Relaxed structures from a DFT study of Cu2O (Pn-3m)

They can include metastable forms and reference structures, such as a clean host or a free molecule. Learned potentials proposed many of the starting structures, and made any amorphous part.

A crystal (Cu2O), relaxed in rev-vdW-DF2:
{"group": "Pn-3m", "origin": 2, "cell": {"a": 4.275}, "sites": [["Cu", "4c", 0, 0, 0.5], ["O", "2a", 0.25, 0.25, 0.25]]}
